Relaxed structures: I-42d ZnGeP2(100) on P-1 HfZrO4(001) [baddeleyite (001)]

1 cell of ZnGeP2(100) on 2 of HfZrO4(001), with [010] along [010]; the film is strained by −4.1% and −4.4% in the plane and +4.0% along its normal. The learned potential PET-MAD placed the film on the substrate, for up to three pairs of terminations. DFT then relaxed up to 6 Å on each side of the interface, with the rest of the substrate held and the rest of the film rigid, and the same atoms of each slab alone.

The interface (18 Ge, 16 Hf, 64 O, 36 P, 18 Zn and 16 Zr atoms), relaxed in r2SCAN+rVV10:
168
Lattice="0.0125 5.1936 0 -10.2365 0 0 0 0 60.48" pbc="T T F"
O -6.997 4.133 6.97
O -1.879 4.133 6.97
O -9.768 1.612 7.291
O -4.649 1.612 7.291
Hf -8.231 2.866 7.894
Hf -3.113 2.866 7.894
Zr -5.858 0.219 8.099
Zr -0.739 0.219 8.099
O -9.467 4.178 8.635
O -4.349 4.178 8.635
O -7.433 1.336 9.03
O -2.315 1.336 9.03
O -7.08 3.843 9.553
O -1.962 3.843 9.553
O -5.126 0.973 10.07
O -0.008 0.973 10.07
Zr -8.561 5.004 10.464
Zr -3.443 5.004 10.464
Hf -6.305 2.415 10.846
Hf -1.187 2.415 10.846
O -9.76 3.546 11.21
O -4.642 3.546 11.21
O -7.881 1.329 11.797
O -2.763 1.329 11.797
O -7.42 3.974 12.114
O -2.302 3.974 12.114
O -5.569 1.769 12.785
O -0.45 1.769 12.785
Hf -8.959 2.839 13.062
Hf -3.841 2.839 13.062
Zr -6.75 0.25 13.49
Zr -1.632 0.25 13.49
O -10.128 4.355 13.765
O -5.01 4.355 13.765
O -8.329 1.379 14.477
O -3.211 1.379 14.477
O -7.819 3.871 14.693
O -2.7 3.871 14.693
O -6.02 0.894 15.406
O -0.902 0.894 15.406
Zr -9.398 4.999 15.681
Zr -4.28 4.999 15.681
Hf -7.189 2.41 16.109
Hf -2.07 2.41 16.109
O -5.461 3.48 16.386
O -0.343 3.48 16.386
O -8.753 1.296 17.089
O -3.635 1.296 17.089
O -8.257 3.943 17.305
O -3.139 3.943 17.305
O -6.431 1.758 18.009
O -1.313 1.758 18.009
Hf -9.822 2.828 18.286
Hf -4.704 2.828 18.286
Zr -7.612 0.239 18.714
Zr -2.494 0.239 18.714
O -5.872 4.344 18.989
O -0.754 4.344 18.989
O -9.192 1.368 19.701
O -4.074 1.368 19.701
O -8.681 3.859 19.917
O -3.563 3.859 19.917
O -6.882 0.883 20.629
O -1.764 0.883 20.629
Zr -5.142 4.988 20.905
Zr -0.024 4.988 20.905
Hf -8.051 2.399 21.332
Hf -2.933 2.399 21.332
O -6.324 3.469 21.61
O -1.205 3.469 21.61
O -9.599 1.27 22.289
O -4.483 1.275 22.291
O -9.119 3.913 22.579
O -4.014 3.919 22.576
O -7.269 1.713 23.214
O -2.163 1.743 23.211
Hf -5.58 2.812 23.545
Hf -0.47 2.834 23.53
Zr -8.453 0.221 23.933
Zr -3.356 0.245 23.919
O -1.609 4.352 24.233
O -6.737 4.288 24.31
O -9.976 1.377 24.84
O -4.897 1.337 24.859
O -9.56 3.89 25.318
O -4.415 3.878 25.301
O -7.673 0.944 25.816
O -2.564 1.01 25.778
Zr -5.976 5.059 26.227
Zr -0.915 5.073 26.185
Hf -8.879 2.329 26.527
Hf -3.659 2.44 26.594
O -2.036 3.59 26.907
O -7.229 3.545 26.983
O -0.136 1.329 27.347
O -5.372 1.54 27.309
Ge -6.333 2.684 28.427
Zn -1.232 2.615 28.531
P -4.753 4.2 28.82
P -2.822 1.137 29.147
P -7.882 1.225 29.124
P -9.921 4.145 29.197
Zn -6.249 0.034 30.442
Ge -1.257 0.14 30.495
Zn -3.773 2.741 30.525
Ge -8.911 2.65 30.632
P -7.556 3.979 31.918
P -2.47 4.001 31.939
P -5.086 1.417 31.952
P 0.002 1.382 31.962
Zn -8.901 0.079 33.334
Ge -3.779 0.105 33.324
Ge -6.348 2.684 33.363
Zn -1.228 2.706 33.378
P -5.062 3.994 34.715
P -7.625 1.402 34.757
P -2.51 1.393 34.757
P -10.179 3.994 34.795
Zn -6.335 0.097 36.171
Ge -1.241 0.099 36.169
Ge -8.893 2.695 36.169
Zn -3.801 2.697 36.171
P -10.186 1.397 37.54
P -5.067 1.397 37.62
P -7.622 3.99 37.582
P -2.501 3.999 37.581
Zn -8.926 0.1 38.996
Ge -3.78 0.099 38.994
Ge -6.353 2.696 38.994
Zn -1.211 2.694 38.996
P -7.625 1.402 40.406
P -2.51 1.393 40.407
P -10.179 3.994 40.445
P -5.062 3.994 40.365
Zn -6.335 0.097 41.821
Ge -1.241 0.099 41.819
Ge -8.893 2.695 41.819
Zn -3.801 2.697 41.821
P -10.186 1.397 43.19
P -7.622 3.99 43.232
P -2.501 3.999 43.231
P -5.067 1.397 43.27
Zn -8.926 0.1 44.645
Ge -3.78 0.099 44.644
Ge -6.353 2.696 44.644
Zn -1.211 2.694 44.645
P -5.062 3.994 46.014
P -7.625 1.402 46.056
P -2.51 1.393 46.057
P -10.179 3.994 46.095
Zn -6.28 0.161 47.437
Ge -1.267 0.068 47.482
Ge -8.907 2.688 47.472
Zn -3.776 2.719 47.494
P -10.212 1.367 48.834
P -7.598 4.058 48.767
P -5.055 1.426 48.926
P -2.488 3.981 48.963
Ge -6.373 2.786 50.216
Zn -8.937 0.017 50.27
Ge -3.776 0.158 50.366
Zn -1.267 2.547 50.396
P -8.047 1.812 51.543
P -9.594 3.428 51.643
P -5.349 4.237 51.727
P -2.311 1.076 51.906
Zn -3.796 2.682 52.142
Ge -8.262 3.138 53.477

The strained slab of I-42d ZnGeP2(100) alone (18 Ge, 36 P and 18 Zn atoms), relaxed in r2SCAN+rVV10:
72
Lattice="0.0125 5.1936 0 -10.2365 0 0 0 0 40.32" pbc="T T F"
Ge -7.244 3.371 7.228
Zn -1.226 2.644 8.382
P -2.722 1.046 8.658
P -5.664 3.378 8.885
P -9.904 4.188 8.853
P -7.192 1.783 9.007
Ge -1.25 0.147 10.204
Zn -3.728 2.533 10.187
Zn -6.286 5.162 10.309
Ge -8.866 2.732 10.353
P -10.204 1.404 11.64
P -2.51 3.963 11.595
P -5.039 1.344 11.721
P -7.655 4.027 11.782
Ge -3.757 0.042 13.087
Zn -8.986 0.136 13.133
Ge -6.349 2.664 13.092
Zn -1.243 2.695 13.08
P -7.627 1.374 14.504
P -2.512 1.365 14.504
P -10.181 3.965 14.542
P -5.064 3.966 14.462
Zn -6.337 0.069 15.918
Ge -1.244 0.07 15.916
Ge -8.895 2.667 15.916
Zn -3.803 2.669 15.918
P -10.188 1.369 17.287
P -7.624 3.961 17.329
P -2.502 3.97 17.328
P -5.069 1.369 17.367
Zn -8.928 0.072 18.743
Ge -3.782 0.07 18.741
Ge -6.356 2.667 18.741
Zn -1.213 2.666 18.743
P -5.064 3.966 20.112
P -7.627 1.374 20.153
P -2.512 1.365 20.154
P -10.181 3.965 20.192
Zn -6.337 0.069 21.568
Ge -1.244 0.07 21.566
Ge -8.895 2.667 21.566
Zn -3.803 2.669 21.568
P -10.188 1.369 22.937
P -5.069 1.369 23.017
P -7.624 3.961 22.979
P -2.502 3.97 22.978
Zn -8.928 0.072 24.392
Ge -3.782 0.07 24.391
Ge -6.356 2.667 24.391
Zn -1.213 2.666 24.392
P -7.627 1.374 25.803
P -2.512 1.365 25.804
P -10.181 3.965 25.842
P -5.064 3.966 25.761
Ge -1.269 0.039 27.229
Zn -6.282 0.132 27.183
Ge -8.909 2.66 27.219
Zn -3.778 2.691 27.241
P -7.6 4.029 28.514
P -10.214 1.339 28.581
P -5.057 1.397 28.673
P -2.49 3.953 28.71
Ge -6.375 2.757 29.963
Zn -8.927 5.183 30.017
Ge -3.778 0.129 30.113
Zn -1.269 2.519 30.143
P -8.049 1.784 31.29
P -9.596 3.4 31.39
P -5.351 4.209 31.474
P -2.313 1.048 31.653
Zn -3.798 2.654 31.889
Ge -8.264 3.109 33.224

The interface (18 Ge, 16 Hf, 64 O, 36 P, 18 Zn and 16 Zr atoms), relaxed in r2SCAN+rVV10:
168
Lattice="0.0125 5.1936 0 -10.2365 0 0 0 0 60.48" pbc="T T F"
O -7.426 3.72 6.794
O -2.308 3.72 6.794
O -5.13 1.075 7.137
O -0.012 1.075 7.137
Zr -8.667 5.01 7.69
Zr -3.549 5.01 7.69
Hf -6.297 2.479 7.972
Hf -1.179 2.479 7.972
O -9.88 3.677 8.453
O -4.761 3.677 8.453
O -7.875 1.356 8.86
O -2.757 1.356 8.86
O -7.486 3.999 9.364
O -2.368 3.999 9.364
O -5.547 1.725 9.901
O -0.429 1.725 9.901
Hf -8.971 2.856 10.276
Hf -3.852 2.856 10.276
Zr -6.73 0.26 10.657
Zr -1.611 0.26 10.657
O -10.169 4.308 11.021
O -5.051 4.308 11.021
O -8.319 1.36 11.617
O -3.2 1.36 11.617
O -7.843 3.861 11.926
O -2.725 3.861 11.926
O -6.02 0.894 12.612
O -0.902 0.894 12.612
Zr -9.398 4.999 12.888
Zr -4.28 4.999 12.888
Hf -7.189 2.41 13.315
Hf -2.07 2.41 13.315
O -5.461 3.48 13.593
O -0.343 3.48 13.593
O -8.753 1.296 14.296
O -3.635 1.296 14.296
O -8.257 3.943 14.512
O -3.139 3.943 14.512
O -6.431 1.758 15.216
O -1.313 1.758 15.216
Hf -9.822 2.828 15.493
Hf -4.704 2.828 15.493
Zr -7.612 0.239 15.921
Zr -2.494 0.239 15.921
O -5.872 4.344 16.196
O -0.754 4.344 16.196
O -9.192 1.368 16.908
O -4.074 1.368 16.908
O -8.681 3.859 17.124
O -3.563 3.859 17.124
O -6.882 0.883 17.836
O -1.764 0.883 17.836
Zr -5.142 4.988 18.111
Zr -0.024 4.988 18.111
Hf -8.051 2.399 18.539
Hf -2.933 2.399 18.539
O -6.324 3.469 18.817
O -1.205 3.469 18.817
O -9.616 1.284 19.52
O -4.497 1.284 19.52
O -9.12 3.932 19.736
O -4.002 3.932 19.736
O -7.294 1.747 20.44
O -2.175 1.747 20.44
Hf -5.566 2.817 20.717
Hf -0.448 2.817 20.717
Zr -8.475 0.228 21.145
Zr -3.357 0.228 21.145
O -6.735 4.333 21.42
O -1.617 4.333 21.42
O -4.919 1.349 22.108
O -10.046 1.352 22.111
O -4.443 3.848 22.425
O -9.556 3.851 22.401
O -7.719 0.91 23.015
O -2.617 0.881 23.043
Zr -6 5.014 23.369
Zr -0.9 4.964 23.362
Hf -3.818 2.341 23.781
Hf -8.924 2.351 23.752
O -2.079 3.442 24.043
O -7.204 3.498 24.04
O -0.203 1.242 24.658
O -5.381 1.32 24.655
O -9.961 3.907 25.149
O -4.822 3.951 25.222
O -8.068 1.549 25.596
O -2.968 1.521 25.648
Hf -1.316 2.681 25.865
Hf -6.479 2.791 25.86
Zr -9.177 0.184 26.522
Zr -3.929 0.089 26.676
O -7.57 4.147 26.811
O -2.328 4.106 26.843
O -0.281 1.599 27.225
O -5.464 1.642 27.295
Ge -6.139 2.452 28.797
Zn -1.23 2.523 28.757
P -4.921 4.236 29.149
P -7.932 1.222 29.228
P -2.911 1.159 29.234
P -10.095 4.207 29.273
Ge -1.398 0.126 30.635
Zn -6.412 0.04 30.672
Ge -8.995 2.705 30.681
Zn -3.862 2.722 30.679
P -0.108 1.435 32.028
P -5.194 1.426 32.12
P -7.715 3.985 32.093
P -2.571 3.988 32.107
Zn -9.055 0.129 33.471
Ge -3.889 0.108 33.478
Ge -6.463 2.7 33.515
Zn -1.312 2.697 33.528
P -7.736 1.411 34.907
P -2.621 1.403 34.908
P -5.172 4.004 34.866
P -0.053 4.003 34.946
Zn -6.446 0.107 36.322
Ge -1.352 0.108 36.32
Ge -9.003 2.705 36.32
Zn -3.912 2.707 36.322
P -0.06 1.407 37.691
P -7.733 3.999 37.733
P -2.611 4.008 37.732
P -5.178 1.407 37.771
Zn -9.036 0.11 39.147
Ge -3.891 0.108 39.145
Ge -6.464 2.705 39.145
Zn -1.321 2.704 39.146
P -5.172 4.004 40.515
P -7.736 1.411 40.557
P -2.621 1.403 40.558
P -0.053 4.003 40.596
Zn -6.446 0.107 41.971
Ge -1.352 0.108 41.97
Ge -9.003 2.705 41.97
Zn -3.912 2.707 41.971
P -0.06 1.407 43.34
P -5.178 1.407 43.421
P -7.733 3.999 43.383
P -2.611 4.008 43.382
Zn -9.036 0.11 44.796
Ge -3.891 0.108 44.795
Ge -6.464 2.705 44.795
Zn -1.321 2.704 44.796
P -7.736 1.411 46.207
P -2.621 1.403 46.207
P -5.172 4.004 46.165
P -0.053 4.003 46.246
Ge -1.378 0.077 47.633
Zn -6.39 0.17 47.587
Ge -9.017 2.698 47.622
Zn -3.887 2.729 47.645
P -7.708 4.067 48.918
P -0.086 1.377 48.984
P -5.166 1.435 49.077
P -2.598 3.99 49.113
Zn -9.048 0.027 50.421
Ge -6.484 2.795 50.366
Ge -3.887 0.167 50.517
Zn -1.378 2.557 50.547
P -8.158 1.821 51.694
P -9.705 3.438 51.794
P -5.459 4.247 51.878
P -2.422 1.085 52.057
Zn -3.907 2.692 52.293
Ge -8.372 3.147 53.628

The interface (18 Ge, 16 Hf, 64 O, 36 P, 18 Zn and 16 Zr atoms), relaxed in r2SCAN+rVV10:
168
Lattice="0.0125 5.1936 0 -10.2365 0 0 0 0 60.48" pbc="T T F"
O -6.997 4.133 6.736
O -1.879 4.133 6.736
O -9.768 1.612 7.057
O -4.649 1.612 7.057
Hf -8.231 2.866 7.66
Hf -3.113 2.866 7.66
Zr -5.858 0.219 7.865
Zr -0.739 0.219 7.865
O -9.467 4.178 8.4
O -4.349 4.178 8.4
O -7.433 1.336 8.796
O -2.315 1.336 8.796
O -7.08 3.843 9.319
O -1.962 3.843 9.319
O -5.126 0.973 9.836
O -0.008 0.973 9.836
Zr -8.561 5.004 10.229
Zr -3.443 5.004 10.229
Hf -6.305 2.415 10.612
Hf -1.187 2.415 10.612
O -9.76 3.546 10.976
O -4.642 3.546 10.976
O -7.881 1.329 11.563
O -2.763 1.329 11.563
O -7.42 3.974 11.879
O -2.302 3.974 11.879
O -5.569 1.769 12.551
O -0.45 1.769 12.551
Hf -8.959 2.839 12.828
Hf -3.841 2.839 12.828
Zr -6.75 0.25 13.256
Zr -1.632 0.25 13.256
O -10.128 4.355 13.531
O -5.01 4.355 13.531
O -8.329 1.379 14.243
O -3.211 1.379 14.243
O -7.819 3.871 14.459
O -2.7 3.871 14.459
O -6.02 0.894 15.171
O -0.902 0.894 15.171
Zr -9.398 4.999 15.446
Zr -4.28 4.999 15.446
Hf -7.189 2.41 15.874
Hf -2.07 2.41 15.874
O -5.461 3.48 16.151
O -0.343 3.48 16.151
O -8.753 1.296 16.855
O -3.635 1.296 16.855
O -8.257 3.943 17.071
O -3.139 3.943 17.071
O -6.431 1.758 17.774
O -1.313 1.758 17.774
Hf -9.822 2.828 18.052
Hf -4.704 2.828 18.052
Zr -7.612 0.239 18.48
Zr -2.494 0.239 18.48
O -5.872 4.344 18.755
O -0.754 4.344 18.755
O -9.192 1.368 19.467
O -4.074 1.368 19.467
O -8.681 3.859 19.683
O -3.563 3.859 19.683
O -6.882 0.883 20.395
O -1.764 0.883 20.395
Zr -5.142 4.988 20.67
Zr -0.024 4.988 20.67
Hf -8.051 2.399 21.098
Hf -2.933 2.399 21.098
O -6.324 3.469 21.375
O -1.205 3.469 21.375
O -9.588 1.263 22.044
O -4.492 1.274 22.087
O -9.131 3.909 22.329
O -3.998 3.918 22.37
O -2.13 1.679 22.943
O -7.266 1.751 22.972
Hf -5.573 2.82 23.314
Hf -0.481 2.826 23.294
Zr -8.45 0.233 23.653
Zr -3.35 0.253 23.751
O -6.67 4.368 24.005
O -1.69 4.214 24.124
O -9.952 1.389 24.586
O -4.814 1.472 24.727
O -9.527 3.907 25.014
O -4.389 4.043 25.157
O -7.632 0.951 25.482
O -2.366 1.083 25.517
Zr -6.085 5.005 26
Zr -0.828 5.054 26.032
Hf -8.807 2.385 26.205
Hf -3.457 2.544 26.244
O -6.995 3.393 26.526
O -2.036 3.751 26.963
O -10.121 1.211 27.165
O -4.432 1.636 27.626
P -9.256 3.871 28.421
P -7.614 0.189 28.547
Zn -4.324 2.277 29.448
Ge -8.567 2.021 29.791
Ge -5.946 4.213 29.812
Zn -0.814 4.398 29.808
P -2.495 3.251 30.881
P -10.103 0.854 31.045
P -5.022 0.726 31.054
P -7.415 3.26 31.296
Ge -1.18 2.091 32.434
Zn -8.817 4.666 32.448
Ge -3.626 4.671 32.363
Zn -6.163 1.942 32.641
P -2.388 0.729 33.804
P -7.541 0.696 33.944
P -10.098 3.347 33.862
P -4.865 3.38 33.872
Ge -8.799 2.03 35.286
Zn -3.654 2.028 35.288
Ge -6.213 4.626 35.286
Zn -1.12 4.628 35.287
P -10.069 0.735 36.699
P -4.954 0.726 36.698
P -7.505 3.328 36.657
P -2.387 3.328 36.737
Zn -6.244 2.031 38.112
Ge -1.101 2.03 38.111
Zn -8.766 4.625 38.112
Ge -3.674 4.626 38.111
P -2.393 0.731 39.481
P -10.066 3.323 39.523
P -4.945 3.332 39.524
P -7.512 0.731 39.562
Ge -8.799 2.03 40.936
Zn -3.654 2.028 40.937
Ge -6.213 4.626 40.936
Zn -1.12 4.628 40.937
P -10.069 0.735 42.349
P -4.954 0.726 42.348
P -7.505 3.328 42.306
P -2.387 3.328 42.387
Zn -6.244 2.031 43.762
Ge -1.101 2.03 43.761
Zn -8.766 4.625 43.762
Ge -3.674 4.626 43.761
P -2.393 0.731 45.131
P -7.512 0.731 45.211
P -10.066 3.323 45.173
P -4.945 3.332 45.173
Ge -8.799 2.03 46.586
Zn -3.654 2.028 46.587
Ge -6.213 4.626 46.585
Zn -1.12 4.628 46.587
P -7.534 3.365 47.935
P -10.088 0.718 47.997
P -4.902 0.703 48.002
P -2.386 3.319 48.034
Zn -6.209 2.099 49.302
Ge -1.133 2.008 49.412
Zn -8.815 4.604 49.451
Ge -3.647 4.564 49.461
P -7.484 0.83 50.673
P -10.088 3.218 50.85
P -2.396 0.711 50.875
P -5.057 3.408 50.856
Zn -4.321 1.531 51.925
Zn -0.65 4.928 52.117
Ge -8.598 2.092 52.229
Ge -6.085 5.034 52.2
P -7.74 3.967 53.601
P -9.349 0.366 53.704

The strained slab of I-42d ZnGeP2(100) alone (18 Ge, 36 P and 18 Zn atoms), relaxed in r2SCAN+rVV10:
72
Lattice="0.0125 5.1936 0 -10.2365 0 0 0 0 40.32" pbc="T T F"
P -9.319 3.767 7.404
P -7.735 0.157 7.519
Ge -8.591 2.025 8.88
Ge -6.059 4.278 8.902
Zn -0.622 4.363 9.017
Zn -4.292 2.575 9.175
P -5.039 0.7 10.235
P -2.366 3.388 10.209
P -10.054 0.881 10.258
P -7.441 3.27 10.418
Zn -8.775 4.682 11.648
Ge -3.618 4.737 11.633
Ge -1.116 2.09 11.681
Zn -6.177 1.996 11.802
P -2.371 0.785 13.056
P -10.061 3.387 13.088
P -4.867 3.401 13.084
P -7.517 0.736 13.156
Ge -8.779 2.069 14.51
Zn -3.634 2.067 14.511
Ge -6.194 4.666 14.509
Zn -1.1 4.667 14.511
P -10.05 0.775 15.922
P -4.935 0.766 15.922
P -7.485 3.367 15.88
P -2.368 3.368 15.96
Zn -6.225 2.071 17.336
Ge -1.082 2.069 17.334
Zn -8.746 4.664 17.336
Ge -3.655 4.666 17.335
P -2.373 0.77 18.705
P -10.047 3.363 18.747
P -4.925 3.372 18.747
P -7.493 0.771 18.785
Ge -8.779 2.069 20.16
Zn -3.634 2.067 20.161
Ge -6.194 4.666 20.159
Zn -1.1 4.667 20.161
P -7.485 3.367 21.53
P -10.05 0.775 21.572
P -4.935 0.766 21.572
P -2.368 3.368 21.61
Zn -6.225 2.071 22.986
Ge -1.082 2.069 22.984
Zn -8.746 4.664 22.986
Ge -3.655 4.666 22.984
P -7.493 0.771 24.435
P -2.373 0.77 24.355
P -10.047 3.363 24.396
P -4.925 3.372 24.397
Ge -8.779 2.069 25.809
Zn -3.634 2.067 25.811
Ge -6.194 4.666 25.809
Zn -1.1 4.667 25.811
P -4.883 0.742 27.226
P -10.068 0.757 27.22
P -7.514 3.405 27.159
P -2.367 3.358 27.257
Zn -6.19 2.139 28.526
Ge -1.113 2.048 28.636
Zn -8.795 4.643 28.674
Ge -3.628 4.603 28.685
P -7.465 0.869 29.897
P -2.377 0.751 30.099
P -10.068 3.257 30.074
P -5.038 3.448 30.08
Zn -4.302 1.571 31.149
Zn -0.631 4.967 31.341
Ge -6.066 5.074 31.423
Ge -8.578 2.132 31.452
P -7.72 4.006 32.824
P -9.33 0.405 32.928
